Relaxed crystal structures

CsSi (P-43n), relaxed in r2SCAN:
{"group": "P-43n", "cell": {"a": 13.614}, "sites": [["Cs", "8e", 0.3334, 0.3334, 0.3334], ["Cs", "24i", 0.3372, 0.1417, 0.066], ["Si", "8e", 0.0626, 0.0626, 0.0626], ["Si", "24i", 0.0588, 0.3118, 0.433]]}

CsLiSi2 (Fd-3m), relaxed in r2SCAN:
{"group": "Fd-3m", "origin": 2, "cell": {"a": 12.486}, "sites": [["Cs", "16d", 0.5, 0.5, 0.5], ["Li", "16c", 0, 0, 0], ["Si", "32e", 0.1938, 0.1938, 0.1938]]}

Rb6MgSi8 (Pa-3), relaxed in r2SCAN:
{"group": "Pa-3", "cell": {"a": 13.075}, "sites": [["Mg", "4a", 0, 0, 0], ["Rb", "24d", 0.9508, 0.2474, 0.3265], ["Si", "8c", 0.1843, 0.1843, 0.1843], ["Si", "24d", 0.188, 0.0772, 0.0384]]}

K6CaSi8 (Pa-3), no spin, relaxed in r2SCAN:
{"group": "Pa-3", "cell": {"a": 12.89}, "sites": [["Ca", "4a", 0, 0, 0], ["K", "24d", 0.9542, 0.2424, 0.3292], ["Si", "8c", 0.1985, 0.1985, 0.1985], ["Si", "24d", 0.2006, 0.0862, 0.0518]]}

K6MgSi8 (I-42m), relaxed in r2SCAN:
{"group": "I-42m", "cell": {"a": 8.796, "c": 12.399}, "sites": [["Mg", "2a", 0, 0, 0], ["K", "4d", 0, 0.5, 0.25], ["K", "8i", 0.2252, 0.2252, 0.436], ["Si", "8i", 0.104, 0.104, 0.1815], ["Si", "8i", 0.0991, 0.0991, 0.6911]]}

K6MgSi8 (P212121), relaxed in r2SCAN:
{"group": "P2_12_12_1", "cell": {"a": 12.589, "b": 12.43, "c": 12.437}, "sites": [["Mg", "4a", -0.0047, -0.0008, -0.0088], ["K", "4a", 0.5367, 0.4808, 0.5049], ["K", "4a", 0.9324, 0.2669, 0.3322], ["K", "4a", 0.3007, 0.9705, 0.286], ["K", "4a", 0.2503, 0.3168, 0.9665], ["K", "4a", 0.062, 0.7309, 0.6967], ["K", "4a", 0.6975, 0.0557, 0.7053], ["Si", "4a", 0.1681, 0.1953, 0.2021], ["Si", "4a", 0.8152, 0.8043, 0.7898], ["Si", "4a", 0.1861, 0.0706, 0.0586], ["Si", "4a", 0.0321, 0.1972, 0.0708], ["Si", "4a", 0.0513, 0.0464, 0.1997], ["Si", "4a", 0.7951, 0.9333, 0.9271], ["Si", "4a", 0.9429, 0.8035, 0.9267], ["Si", "4a", 0.9363, 0.9502, 0.7878]]}
